Relaxed structures from a DFT study of AlBr adsorbed on Al-terminated Al3Ta(110)

They can include metastable forms and reference structures, such as a clean host or a free molecule. Learned potentials proposed many of the starting structures, and made any amorphous part.

A slab (Al67BrTa18), relaxed in rev-vdW-DF2 with the first 48 atoms held:
86
Lattice="10.8783 0 0 -2.7196 12.8247 0 0 0 25" pbc="T T F"
Al 1.36 2.138 6
Al 4.079 2.138 6
Al 6.799 2.138 6
Al 9.518 2.138 6
Al -1.36 6.412 6
Al 1.36 6.412 6
Al 4.079 6.412 6
Al 6.799 6.412 6
Al -1.36 10.687 6
Al 1.36 10.687 6
Al 4.079 10.687 6
Al 6.799 10.687 6
Al 0 0 7.36
Ta 2.72 0 7.36
Al 5.439 0 7.36
Ta 8.159 0 7.36
Ta 0 4.275 7.36
Al 2.72 4.275 7.36
Ta 5.439 4.275 7.36
Al 8.159 4.275 7.36
Al 0 8.55 7.36
Ta 2.72 8.55 7.36
Al 5.439 8.55 7.36
Ta 8.159 8.55 7.36
Al 1.36 2.138 8.72
Al 4.079 2.138 8.72
Al 6.799 2.138 8.72
Al 9.518 2.138 8.72
Al -1.36 6.412 8.72
Al 1.36 6.412 8.72
Al 4.079 6.412 8.72
Al 6.799 6.412 8.72
Al -1.36 10.687 8.72
Al 1.36 10.687 8.72
Al 4.079 10.687 8.72
Al 6.799 10.687 8.72
Ta 0 0 10.079
Al 2.72 0 10.079
Ta 5.439 0 10.079
Al 8.159 0 10.079
Al 0 4.275 10.079
Ta 2.72 4.275 10.079
Al 5.439 4.275 10.079
Ta 8.159 4.275 10.079
Ta 0 8.55 10.079
Al 2.72 8.55 10.079
Ta 5.439 8.55 10.079
Al 8.159 8.55 10.079
Al 1.359 2.142 11.416
Al 9.513 2.121 11.416
Al 4.086 2.153 11.406
Al -1.36 6.416 11.408
Al 1.351 6.414 11.414
Al 4.067 6.424 11.407
Al 6.793 6.417 11.408
Al -1.356 10.689 11.414
Al 1.361 10.693 11.408
Al 4.076 10.68 11.405
Al 6.805 10.674 11.389
Al 6.805 2.138 11.55
Ta 5.477 12.741 12.741
Ta 2.732 0.013 12.794
Ta -0.021 4.271 12.79
Ta 5.393 4.322 12.758
Ta 8.164 8.539 12.792
Ta 2.707 8.564 12.797
Al 8.14 4.298 12.947
Al 0.019 0.001 12.98
Al 5.464 0.062 12.999
Al 2.687 4.293 12.997
Al 5.439 8.543 13.008
Al -0.005 8.552 13.006
Al 4.039 2.167 14.048
Al 4.055 6.424 14.048
Al 6.78 6.417 14.048
Al 9.508 6.41 14.049
Al 1.355 10.699 14.036
Al 6.834 10.668 14.006
Al 1.312 2.146 14.061
Al 9.401 2.131 14.059
Al 1.345 6.423 14.055
Al 4.077 10.65 14.064
Al -1.351 10.688 14.056
Al 6.624 2.73 14.567
Al 7.384 0.445 15.187
Br 4.192 11.742 16.926

A slab (Al67BrTa18), relaxed in rev-vdW-DF2 with the first 48 atoms held:
86
Lattice="10.8783 0 0 -2.7196 12.8247 0 0 0 25" pbc="T T F"
Al 1.36 2.138 6
Al 4.079 2.138 6
Al 6.799 2.138 6
Al 9.518 2.138 6
Al -1.36 6.412 6
Al 1.36 6.412 6
Al 4.079 6.412 6
Al 6.799 6.412 6
Al -1.36 10.687 6
Al 1.36 10.687 6
Al 4.079 10.687 6
Al 6.799 10.687 6
Al 0 0 7.36
Ta 2.72 0 7.36
Al 5.439 0 7.36
Ta 8.159 0 7.36
Ta 0 4.275 7.36
Al 2.72 4.275 7.36
Ta 5.439 4.275 7.36
Al 8.159 4.275 7.36
Al 0 8.55 7.36
Ta 2.72 8.55 7.36
Al 5.439 8.55 7.36
Ta 8.159 8.55 7.36
Al 1.36 2.138 8.72
Al 4.079 2.138 8.72
Al 6.799 2.138 8.72
Al 9.518 2.138 8.72
Al -1.36 6.412 8.72
Al 1.36 6.412 8.72
Al 4.079 6.412 8.72
Al 6.799 6.412 8.72
Al -1.36 10.687 8.72
Al 1.36 10.687 8.72
Al 4.079 10.687 8.72
Al 6.799 10.687 8.72
Ta 0 0 10.079
Al 2.72 0 10.079
Ta 5.439 0 10.079
Al 8.159 0 10.079
Al 0 4.275 10.079
Ta 2.72 4.275 10.079
Al 5.439 4.275 10.079
Ta 8.159 4.275 10.079
Ta 0 8.55 10.079
Al 2.72 8.55 10.079
Ta 5.439 8.55 10.079
Al 8.159 8.55 10.079
Al 1.365 2.12 11.415
Al 9.519 2.141 11.417
Al 6.793 2.153 11.406
Al -1.351 6.41 11.414
Al 1.363 6.417 11.413
Al 4.087 6.421 11.406
Al 6.81 6.423 11.404
Al -1.365 10.674 11.387
Al 1.363 10.68 11.404
Al 4.076 10.693 11.409
Al 6.795 10.689 11.414
Al 4.073 2.138 11.556
Ta -0.037 12.739 12.739
Ta 8.145 0.015 12.793
Ta 0.025 4.265 12.79
Ta 5.485 4.326 12.758
Ta 8.161 8.544 12.789
Ta 2.726 8.559 12.799
Al 10.859 0.002 12.98
Al 5.415 0.058 12.998
Al 2.738 4.303 12.95
Al 8.193 4.287 12.993
Al -0.001 8.533 13.012
Al 5.446 8.562 13.003
Al 6.835 2.167 14.049
Al 4.092 6.431 14.045
Al 6.818 6.423 14.037
Al -1.395 10.668 14.003
Al 4.085 10.7 14.037
Al 1.484 2.129 14.057
Al 9.566 2.145 14.061
Al -1.337 6.409 14.058
Al 1.376 6.41 14.058
Al 1.36 10.646 14.064
Al 6.789 10.693 14.058
Al 4.258 2.744 14.58
Al 3.508 0.449 15.182
Br 1.246 11.735 16.919

A slab (Al67BrTa18), relaxed in rev-vdW-DF2 with the first 48 atoms held:
86
Lattice="10.8783 0 0 -2.7196 12.8247 0 0 0 25" pbc="T T F"
Al 1.36 2.138 6
Al 4.079 2.138 6
Al 6.799 2.138 6
Al 9.518 2.138 6
Al -1.36 6.412 6
Al 1.36 6.412 6
Al 4.079 6.412 6
Al 6.799 6.412 6
Al -1.36 10.687 6
Al 1.36 10.687 6
Al 4.079 10.687 6
Al 6.799 10.687 6
Al 0 0 7.36
Ta 2.72 0 7.36
Al 5.439 0 7.36
Ta 8.159 0 7.36
Ta 0 4.275 7.36
Al 2.72 4.275 7.36
Ta 5.439 4.275 7.36
Al 8.159 4.275 7.36
Al 0 8.55 7.36
Ta 2.72 8.55 7.36
Al 5.439 8.55 7.36
Ta 8.159 8.55 7.36
Al 1.36 2.138 8.72
Al 4.079 2.138 8.72
Al 6.799 2.138 8.72
Al 9.518 2.138 8.72
Al -1.36 6.412 8.72
Al 1.36 6.412 8.72
Al 4.079 6.412 8.72
Al 6.799 6.412 8.72
Al -1.36 10.687 8.72
Al 1.36 10.687 8.72
Al 4.079 10.687 8.72
Al 6.799 10.687 8.72
Ta 0 0 10.079
Al 2.72 0 10.079
Ta 5.439 0 10.079
Al 8.159 0 10.079
Al 0 4.275 10.079
Ta 2.72 4.275 10.079
Al 5.439 4.275 10.079
Ta 8.159 4.275 10.079
Ta 0 8.55 10.079
Al 2.72 8.55 10.079
Ta 5.439 8.55 10.079
Al 8.159 8.55 10.079
Al 1.356 2.139 11.414
Al 4.074 2.124 11.387
Al 6.802 2.13 11.404
Al 9.515 2.143 11.409
Al 1.361 6.416 11.417
Al 4.085 6.395 11.415
Al 9.512 6.428 11.406
Al -1.349 10.698 11.404
Al 1.368 10.685 11.415
Al 4.082 10.692 11.413
Al 6.806 10.696 11.407
Al 6.792 6.413 11.557
Ta 5.402 4.189 12.739
Ta 8.165 0.01 12.799
Ta -0.014 4.29 12.793
Ta 2.744 8.541 12.79
Ta 8.204 8.601 12.758
Ta 0.002 12.818 12.788
Al 0.007 0.012 13.002
Al 2.701 4.277 12.979
Al 8.134 4.333 12.997
Al 0.034 8.562 12.993
Al 5.457 8.578 12.951
Al 2.719 12.808 13.012
Al 4.043 2.117 14.002
Al 9.525 2.15 14.037
Al -1.324 6.442 14.049
Al -1.34 10.698 14.037
Al 6.811 10.706 14.045
Al 1.35 2.143 14.058
Al 6.8 2.097 14.066
Al 1.407 6.42 14.061
Al 4.203 6.404 14.057
Al 1.383 10.684 14.058
Al 4.095 10.686 14.058
Al 6.979 7.025 14.584
Al 6.228 4.729 15.179
Br 6.696 3.177 16.904

A slab (Al67BrTa18), relaxed in rev-vdW-DF2 with the first 48 atoms held:
86
Lattice="10.8783 0 0 -2.7196 12.8247 0 0 0 25" pbc="T T F"
Al 1.36 2.138 6
Al 4.079 2.138 6
Al 6.799 2.138 6
Al 9.518 2.138 6
Al -1.36 6.412 6
Al 1.36 6.412 6
Al 4.079 6.412 6
Al 6.799 6.412 6
Al -1.36 10.687 6
Al 1.36 10.687 6
Al 4.079 10.687 6
Al 6.799 10.687 6
Al 0 0 7.36
Ta 2.72 0 7.36
Al 5.439 0 7.36
Ta 8.159 0 7.36
Ta 0 4.275 7.36
Al 2.72 4.275 7.36
Ta 5.439 4.275 7.36
Al 8.159 4.275 7.36
Al 0 8.55 7.36
Ta 2.72 8.55 7.36
Al 5.439 8.55 7.36
Ta 8.159 8.55 7.36
Al 1.36 2.138 8.72
Al 4.079 2.138 8.72
Al 6.799 2.138 8.72
Al 9.518 2.138 8.72
Al -1.36 6.412 8.72
Al 1.36 6.412 8.72
Al 4.079 6.412 8.72
Al 6.799 6.412 8.72
Al -1.36 10.687 8.72
Al 1.36 10.687 8.72
Al 4.079 10.687 8.72
Al 6.799 10.687 8.72
Ta 0 0 10.079
Al 2.72 0 10.079
Ta 5.439 0 10.079
Al 8.159 0 10.079
Al 0 4.275 10.079
Ta 2.72 4.275 10.079
Al 5.439 4.275 10.079
Ta 8.159 4.275 10.079
Ta 0 8.55 10.079
Al 2.72 8.55 10.079
Ta 5.439 8.55 10.079
Al 8.159 8.55 10.079
Al 1.368 2.135 11.415
Al 4.082 2.142 11.413
Al 6.806 2.146 11.407
Al 9.53 2.148 11.404
Al 1.355 6.399 11.387
Al 4.082 6.405 11.404
Al 6.796 6.418 11.409
Al 9.515 6.415 11.414
Al -1.359 10.691 11.417
Al 1.365 10.67 11.415
Al 6.793 10.703 11.406
Al 4.073 10.688 11.556
Ta 2.683 8.464 12.739
Ta 8.204 0.051 12.758
Ta 0.002 4.269 12.788
Ta 5.446 4.285 12.799
Ta 8.146 8.565 12.793
Ta 0.024 12.815 12.79
Al 0.034 0.013 12.993
Al 5.457 0.028 12.95
Al 2.719 4.258 13.012
Al 8.166 4.287 13.002
Al -0.018 8.552 12.98
Al 5.415 8.608 12.998
Al 9.538 2.148 14.037
Al 6.812 2.156 14.045
Al 1.325 6.392 14.002
Al 6.805 6.425 14.038
Al 6.835 10.717 14.049
Al 1.383 2.134 14.058
Al 4.095 2.136 14.058
Al 4.08 6.371 14.064
Al 9.509 6.418 14.058
Al -1.312 10.695 14.061
Al 1.483 10.679 14.057
Al 4.258 11.296 14.58
Al 3.508 9.001 15.181
Br 3.965 7.46 16.915

A slab (Al67BrTa18), relaxed in rev-vdW-DF2 with the first 48 atoms held:
86
Lattice="10.8783 0 0 -2.7196 12.8247 0 0 0 25" pbc="T T F"
Al 1.36 2.138 6
Al 4.079 2.138 6
Al 6.799 2.138 6
Al 9.518 2.138 6
Al -1.36 6.412 6
Al 1.36 6.412 6
Al 4.079 6.412 6
Al 6.799 6.412 6
Al -1.36 10.687 6
Al 1.36 10.687 6
Al 4.079 10.687 6
Al 6.799 10.687 6
Al 0 0 7.36
Ta 2.72 0 7.36
Al 5.439 0 7.36
Ta 8.159 0 7.36
Ta 0 4.275 7.36
Al 2.72 4.275 7.36
Ta 5.439 4.275 7.36
Al 8.159 4.275 7.36
Al 0 8.55 7.36
Ta 2.72 8.55 7.36
Al 5.439 8.55 7.36
Ta 8.159 8.55 7.36
Al 1.36 2.138 8.72
Al 4.079 2.138 8.72
Al 6.799 2.138 8.72
Al 9.518 2.138 8.72
Al -1.36 6.412 8.72
Al 1.36 6.412 8.72
Al 4.079 6.412 8.72
Al 6.799 6.412 8.72
Al -1.36 10.687 8.72
Al 1.36 10.687 8.72
Al 4.079 10.687 8.72
Al 6.799 10.687 8.72
Ta 0 0 10.079
Al 2.72 0 10.079
Ta 5.439 0 10.079
Al 8.159 0 10.079
Al 0 4.275 10.079
Ta 2.72 4.275 10.079
Al 5.439 4.275 10.079
Ta 8.159 4.275 10.079
Ta 0 8.55 10.079
Al 2.72 8.55 10.079
Ta 5.439 8.55 10.079
Al 8.159 8.55 10.079
Al 1.359 2.138 11.412
Al 4.08 2.139 11.416
Al 6.798 2.136 11.417
Al 9.515 2.136 11.416
Al -1.355 6.415 11.421
Al 1.361 6.412 11.431
Al 4.071 6.407 11.43
Al 6.799 6.407 11.429
Al -1.358 10.686 11.416
Al 1.356 10.678 11.418
Al 4.077 10.687 11.421
Al 6.804 10.692 11.418
Ta 2.718 0.013 12.799
Ta -0.008 4.273 12.779
Ta 5.435 4.288 12.788
Ta 2.723 8.527 12.777
Al 5.44 8.546 12.759
Ta 8.159 8.557 12.791
Ta 5.44 12.817 12.79
Al 0.002 0.01 13.005
Al 5.439 0.005 13.012
Al 2.712 4.294 12.959
Al 8.155 4.272 13.003
Al 0.005 8.532 13.051
Al 6.796 2.144 14.061
Al 9.507 2.141 14.055
Al 1.354 2.154 14.054
Al 4.089 2.156 14.058
Al 6.785 6.407 14.117
Al 9.512 6.398 14.062
Al -1.338 10.69 14.054
Al 1.364 10.674 14.058
Al 4.088 10.666 14.096
Al 6.785 10.689 14.094
Al 1.327 6.4 14.16
Al 4.099 6.405 14.198
Al 5.511 8.568 15.426
Br 2.585 6.002 16.328
